Relaxed structures: amorphous Mg59Al35Sc6 oxide

A learned potential made each cell by melting and quenching, and set its density. DFT then relaxed only the atoms.

A cell of the glass (Al12Mg21O42Sc2), relaxed in r2SCAN:
77
Lattice="9.611 0 0 0 9.611 0 0 0 9.611" pbc="T T T"
O 0.957 5.905 0.165
Mg 1.693 3.766 0.464
O 4.935 0.204 0.638
O 5.687 2.734 0.596
O 7.129 4.979 0.594
O 3.893 4.965 0.781
Mg 7.752 2.99 0.857
O 2.727 2.059 0.955
Al 8.499 8.726 1.144
O 8.749 0.879 1.165
O 0.579 8.163 1.266
Sc 1.615 0.553 1.501
Al 4.446 1.885 1.608
O 5.106 7.356 1.703
Mg 7.151 6.31 2.138
Mg 0.967 6.259 2.231
Al 4.195 5.93 2.262
Al 4.836 8.989 2.454
O 3.077 9.288 2.528
O 1.151 3.916 2.582
O 7.615 8.324 2.585
Mg 7.588 1.009 2.845
O 7.74 3.031 2.828
O 5.594 1.022 2.9
O 4.023 3.078 2.926
O 2.754 6.252 3.166
O 8.823 5.707 3.256
Al 9.154 3.957 3.365
O 5.606 5.541 3.411
Al 2.38 2.988 3.567
O 1.459 1.432 3.745
Mg 5.816 3.419 3.667
O 5.104 8.509 4.27
Mg 2.225 9.255 4.279
Mg 8.248 8.287 4.392
Al 5.605 6.876 4.669
O 7.871 0.575 4.777
O 0.505 8.39 4.752
Mg 5.871 0.721 4.936
Mg 2.808 5.608 5.006
O 9.275 3.554 5.102
Mg 9.6 1.511 5.159
O 2.693 3.662 5.207
O 5.788 2.637 5.461
Mg 8.788 5.555 5.514
O 7.2 6.904 5.459
O 4.494 6.286 5.902
O 1.128 5.985 5.985
Al 1.026 7.723 6.28
O 2.468 8.892 6.325
Mg 1.245 3.822 6.598
Mg 4.104 3.216 6.655
Mg 7.236 3.02 6.812
O 0.903 1.754 6.932
Mg 6.185 5.637 7.071
Mg 4.072 7.901 7.063
O 8.021 4.873 7.2
Al 2.219 0.694 7.499
O 3.79 1.44 7.485
O 5.67 8.881 7.642
O 9.605 7.948 7.683
Mg 7.688 8.81 7.714
O 7.551 1.307 7.939
O 5.63 3.736 7.852
O 2.648 4.287 8.009
O 2.744 7.35 8.494
Sc 5.487 1.193 8.554
O 5.081 6.158 8.599
Mg 9.414 1.507 8.682
Al 3.281 5.71 8.813
O 1.435 0.108 9.007
Mg 8.816 5.157 8.996
Al 1.116 7.73 9.158
O 9.439 3.304 9.433
Al 5.541 4.451 9.503
Mg 5.586 7.937 9.491
O 7.575 7.989 9.5

A cell of the glass (Al12Mg21O42Sc2), relaxed in r2SCAN:
77
Lattice="9.611 0 0 0 9.611 0 0 0 9.611" pbc="T T T"
O 1.983 1.003 0.303
Sc 0.069 1.828 0.587
Al 4.292 8.646 0.609
O 1.179 3.585 0.726
Mg 6.668 3.641 0.733
Mg 3.158 2.687 0.768
Al 1.876 7.039 0.828
O 7.581 1.807 0.946
O 4.992 7.034 0.886
O 5.115 0.52 0.979
O 4.707 4.183 1.098
Mg 6.984 6.934 1.087
O 0.121 7.3 1.282
Mg 9.456 5.055 1.644
O 2.782 8.508 1.552
O 7.451 5.156 1.794
Al 4.247 5.736 1.893
Al 6.552 0.708 1.965
O 2.482 5.98 2.186
Al 2.146 0.452 2.386
O 7.003 8.524 2.425
O 0.311 0.736 2.468
O 2.948 2.041 2.698
Mg 9.144 8.475 2.811
O 9.307 3.772 3.3
O 6.531 1.539 3.538
O 4.839 6.342 3.481
Mg 1.65 3.275 3.694
Mg 2.337 7.228 3.822
Al 6.052 7.623 3.812
Mg 8.624 1.909 3.911
Mg 7.619 4.869 3.89
O 2.284 9.252 4.041
Mg 4.709 2.634 4.172
O 0.403 6.957 4.282
O 7.353 6.739 4.579
O 8.681 9.295 4.85
O 3.179 3.855 4.918
O 5.971 4.074 5.017
O 5.363 8.669 4.969
Mg 0.912 0.272 5.322
O 0.802 2.244 5.315
Al 8.706 7.576 5.308
Mg 4.422 5.51 5.377
Mg 6.458 0.62 5.468
Mg 3.61 9.252 5.528
O 2.79 6.865 5.769
O 4.437 1.498 5.876
Mg 1.026 5.93 6.013
O 7.793 2.113 6.115
O 8.43 4.55 6.252
Al 6.879 3.62 6.437
Sc 2.775 2.594 6.49
Al 9.464 3.102 6.606
O 2.106 0.418 6.915
O 9.237 7.156 6.926
O 1.354 4.181 7.088
O 4.983 6.129 7.285
O 6.421 0.145 7.44
Mg 3.219 7.02 7.729
Mg 5.927 7.874 7.773
Mg 7.935 5.55 7.916
Mg 4.757 1.016 8.008
Mg 8.017 1.009 7.961
O 9.375 2.43 8.246
O 6.56 3.964 8.198
O 3.727 2.785 8.325
O 4.134 8.709 8.45
Al 1.543 9.577 8.535
Mg 4.598 4.648 8.616
Al 1.312 4.562 8.842
Al 9.308 7.556 8.823
O 1.598 7.81 8.776
O 9.358 9.448 8.803
O 7.481 7.249 8.87
O 2.725 5.62 9.136
O 9.514 5.578 9.083

A cell of the glass (Al13Mg21O45Sc3), relaxed in r2SCAN:
82
Lattice="9.829 0 0 0 9.829 0 0 0 9.829" pbc="T T T"
O 7.823 2.414 0.325
Al 5.028 6.288 0.293
Al 2.7 4.546 0.363
O 7.137 9.679 0.482
O 1.045 5.061 0.61
Al 4.201 1.844 0.949
O 2.82 2.903 0.95
O 8.92 7.27 1.024
Mg 6.667 3.836 1.09
O 6.288 7.189 1.109
O 1.955 7.762 1.274
O 0.712 0.855 1.404
O 3.787 5.559 1.437
O 3.994 0.23 1.514
Al 0.63 6.545 1.497
O 8.292 4.79 1.742
Mg 8.514 1.133 1.819
Mg 5.67 8.961 1.753
O 5.321 2.705 2.104
Al 7.474 6.395 2.148
Mg 2.193 9.545 2.14
Mg 1.348 2.615 2.303
O 6.92 0.329 2.968
Mg 4.409 4.369 3.086
Sc 3.059 7.076 3.052
O 6.272 5.297 3.167
O 0.993 6.201 3.249
O 4.833 7.978 3.349
O 9.47 2.351 3.37
Al 5.892 1.689 3.464
O 7.927 7.548 3.505
O 2.626 3.262 3.684
Mg 7.986 4.045 3.665
O 2.544 8.804 4.084
O 4.605 0.96 4.346
Al 7.405 9.044 4.275
O 6.82 2.702 4.461
Mg 1.841 4.837 4.493
O 3.614 5.76 4.472
Mg 9.393 6.809 4.521
Mg 5.67 6.505 4.67
Al 4.385 9.085 4.745
Al 9.645 1.578 4.967
Mg 3.126 1.94 5.032
O 8.439 0.302 5.236
O 8.647 5.14 5.171
O 6.15 8.545 5.385
O 1.401 1.178 5.666
O 9.787 7.883 6.06
Mg 1.783 8.868 6.099
Mg 7.115 1.888 6.203
O 9.227 2.664 6.294
O 1.573 4.82 6.409
O 3.859 9.138 6.481
Al 8.395 4.16 6.591
O 5.368 6.2 6.672
O 3.531 2.509 6.884
O 6.785 3.652 7.133
Sc 3.372 5.983 7.082
Mg 8.479 9.077 7.059
Sc 1.503 2.924 7.174
Mg 0.382 6.327 7.232
Mg 5.601 8.158 7.323
O 6.853 0.573 7.594
O 2.013 7.303 7.603
Mg 3.883 0.818 7.8
Mg 4.99 3.57 8.048
O 8.875 5.086 8.025
Mg 6.894 5.74 7.978
O 7.439 7.668 8.174
O 3.325 4.646 8.576
O 2.334 0.264 8.83
O 0.624 2.521 8.9
O 4.415 7.431 8.949
O 9.395 9.45 8.88
Al 6.852 1.217 9.219
O 5.116 1.839 9.237
Mg 2.639 8.196 9.214
Al 0.782 0.819 9.417
O 5.897 4.889 9.478
Mg 9.265 3.994 9.711
Al 8.141 8.352 9.66

A cell of the glass (Al12Mg21O42Sc2), relaxed in r2SCAN:
77
Lattice="9.611 0 0 0 9.611 0 0 0 9.611" pbc="T T T"
O 8.131 3.684 0.012
Mg 4.448 9.506 0.031
O 0.285 8.884 0.265
Mg 6.198 2.843 0.377
O 6.217 0.892 0.62
Mg 1.767 0.96 0.596
O 4.097 3.008 1.017
O 3.891 5.839 1.005
O 8.247 6.499 1.009
O 5.501 8.069 1.201
Sc 0.59 7.111 1.647
O 3.483 0.398 1.738
Mg 2.028 3.915 1.661
Mg 8.338 4.616 1.664
Mg 4.898 4.516 2.143
O 6.706 3.783 2.191
Al 4.281 7.169 2.198
Al 5.785 0.13 2.255
O 1.692 2.1 2.359
O 0.57 5.071 2.362
Mg 7.097 7.33 2.367
Al 3.652 2.153 2.601
O 2.565 7.594 2.598
O 7.431 9.232 2.705
O 5.403 1.648 3.152
O 5.424 6.173 3.208
O 3.401 3.947 3.285
Al 2.958 9.262 3.328
Mg 7.187 2.345 3.423
O 4.747 8.703 3.503
O 9.375 7.246 3.628
O 9.065 1.876 3.932
Al 0.139 5.56 4.035
Mg 8.861 9.319 4.001
Al 1.306 1.681 4.091
O 1.282 9.419 4.125
O 3.161 1.331 4.223
O 8.294 4.725 4.559
Mg 3.489 5.423 4.644
Mg 6.441 5.493 4.819
Mg 4.891 1.847 5.086
O 1.479 5.557 5.196
Al 5.056 8.273 5.208
Mg 1.508 7.673 5.255
O 6.836 2.31 5.536
O 3.493 7.506 5.474
Sc 8.66 3.027 5.644
O 6.519 7.342 5.597
O 4.948 4.549 5.672
O 1.107 2.347 5.839
O 8.509 9.335 5.906
O 4.992 0.151 6.188
Mg 1.583 4.251 6.739
Al 7.675 8.071 6.741
Mg 0.402 0.631 6.782
O 1.397 8.566 7.085
Mg 6.541 1.128 7.194
Mg 3.339 8.981 7.202
O 9.336 4.105 7.347
Al 5.093 4.425 7.403
O 8.809 7.041 7.639
O 3.309 4.723 7.941
O 5.363 2.782 8.036
O 8.724 1.407 8.134
O 6.842 8.817 8.138
O 6.201 5.533 8.187
Al 0.588 7.785 8.439
Mg 8.14 5.378 8.487
O 3.057 0.779 8.604
O 3.992 7.679 8.554
Al 9.388 2.94 8.707
Mg 3.427 2.696 8.812
Mg 5.877 7.268 8.97
Al 3.176 6.19 9.05
O 1.453 6.519 9.328
O 1.397 2.895 9.382
Mg 7.96 0.075 9.576

A cell of the glass (Al14Mg22O46Sc2), relaxed in r2SCAN:
84
Lattice="9.8925 0 0 0 9.8925 0 0 0 9.8925" pbc="T T T"
O 3.938 2.211 0.233
O 0.979 0.468 0.322
Mg 0.809 6.989 0.36
O 7.786 0.626 0.476
Mg 2.74 3.721 0.775
Mg 6.135 9.257 0.979
O 4.597 4.741 1.151
Mg 7.969 6.885 1.294
Mg 5.447 2.747 1.52
O 9.558 5.743 1.529
Mg 9.259 3.789 1.706
O 1.905 7.496 1.891
Al 1.168 1.022 1.983
O 1.303 2.827 1.967
O 2.785 0.389 2.403
O 7.544 2.877 2.395
O 5.805 0.641 2.486
Mg 7.928 0.84 2.492
O 7.257 8.381 2.482
Mg 4.997 5.94 2.817
O 4.56 7.959 2.788
Al 2.896 8.561 2.81
O 9.806 0.425 3.039
Mg 0.813 6.315 2.959
O 6.895 5.509 3.261
O 5.038 3.309 3.353
Mg 4.109 1.46 3.505
Al 5.79 9.007 3.626
Al 6.754 3.817 3.683
Mg 1.504 3.306 3.828
O 1.972 5.161 4.026
Mg 7.825 7.063 4.02
O 9.538 3.594 4.491
O 9.664 6.889 4.459
O 2.38 8.476 4.55
Mg 0.459 9.208 4.729
O 2.966 2.464 4.814
O 4.9 0.269 4.853
O 4.562 5.942 5.031
Mg 2.767 6.614 5.019
O 6.473 8.022 4.96
Mg 4.235 3.964 5.095
Mg 0.351 5.219 5.435
O 8.054 0.669 5.523
O 6.374 3.422 5.491
Mg 6.252 1.391 5.707
O 1.101 1.011 5.768
Sc 9.406 2.219 5.907
Mg 3.299 9.623 5.923
Al 5.571 7.013 6.041
Al 2.299 2.224 6.487
O 9.752 8.428 6.606
O 1.885 6.099 6.664
O 6.7 5.962 6.915
O 4.515 8.243 6.945
Al 8.41 9.491 6.892
O 0.984 3.406 6.985
O 3.581 3.617 7.02
Al 6.843 4.244 7.021
O 8.361 3.427 7.3
O 3.173 1.012 7.535
Al 0.74 7.22 7.495
O 6.019 1.212 7.665
O 7.107 8.639 7.701
Al 2.737 4.961 7.801
O 9.504 5.885 7.949
Al 5.558 9.407 7.91
O 9.009 0.749 8.1
Mg 4.551 2.411 8.261
Al 0.061 4.165 8.399
Mg 7.807 6.926 8.372
O 4.111 5.823 8.515
O 6.09 3.782 8.651
Mg 3.663 7.656 8.703
O 1.779 7.824 8.75
Sc 7.757 2.158 8.914
O 1.703 4.602 9.203
O 4.701 9.189 9.459
Mg 2.912 0.549 9.557
Al 5.404 5.244 9.557
O 9.111 3.33 9.716
Al 9.298 9.763 9.665
O 9.025 8.028 9.775
O 6.615 6.444 9.876

A cell of the glass (Al12Mg21O42Sc2), relaxed in r2SCAN:
77
Lattice="9.611 0 0 0 9.611 0 0 0 9.611" pbc="T T T"
O 6.231 4.081 0.485
O 3.222 5.382 0.471
O 1.368 7.347 0.546
O 8.647 3.085 0.872
O 7.92 8.029 0.929
Al 2.843 3.723 1.345
Al 2.68 0.491 1.633
O 1.998 2.11 1.607
Al 7.166 3.46 1.798
Mg 7.153 0.074 1.851
Al 1.641 6.338 1.914
O 4.412 0.32 1.991
O 5.497 6.38 1.97
O 1.372 4.577 2.227
Mg 0.288 2.642 2.321
Mg 7.474 6.843 2.421
O 6.643 2.021 2.626
Mg 4.627 8.103 2.664
O 3.937 3.844 2.784
O 8.881 0.495 2.943
O 7.609 4.775 2.947
O 1.863 9.274 2.932
O 3.099 6.696 3.003
O 0.18 6.954 2.963
Al 4.458 5.495 3.079
Mg 4.818 1.804 3.412
O 6.498 8.316 3.439
Al 0.247 8.696 3.362
Mg 9.569 5.2 3.95
Mg 7.722 1.474 4.265
O 0.409 2.965 4.345
Mg 2.366 3.676 4.252
O 3.211 1.906 4.575
Al 6.863 4.759 4.617
Mg 1.427 1.097 4.7
O 5.232 5.452 4.676
Mg 2.301 7.427 4.759
O 5.824 0.701 5.069
O 1.637 5.44 5.099
Al 5.919 8.547 5.09
O 0.644 8.699 5.112
O 7.085 3.16 5.223
O 8.084 5.844 5.246
O 4.129 8.168 5.301
Mg 3.875 0.683 5.992
O 8.584 1.088 6.107
Mg 8.774 3.158 6.295
Mg 4.772 6.444 6.516
O 6.525 7.651 6.481
Mg 6.551 1.68 6.605
O 1.886 0.644 6.667
Al 1.312 5.229 6.815
Al 0.127 9.5 6.782
Al 8.058 6.579 6.903
O 9.255 5.086 7.328
O 1.902 3.681 7.496
O 2.588 6.24 7.533
O 4.778 1.397 7.607
O 8.995 8.022 7.551
O 4.805 4.861 7.822
O 7.433 2.9 7.89
Sc 2.085 1.624 8.404
Al 3.164 4.6 8.421
O 7.193 6.179 8.494
O 0.219 0.666 8.63
Mg 5.419 3.06 8.586
Mg 6.913 8.2 8.736
Mg 8.057 4.457 8.9
Mg 2.885 7.579 9.018
O 4.876 7.807 8.994
Mg 8.232 1.644 9.138
Mg 4.794 0.239 9.298
O 3.488 3.023 9.389
O 2.808 0.043 9.508
O 6.725 0.497 9.493
Mg 9.537 8.366 9.487
Sc 5.437 5.902 9.584
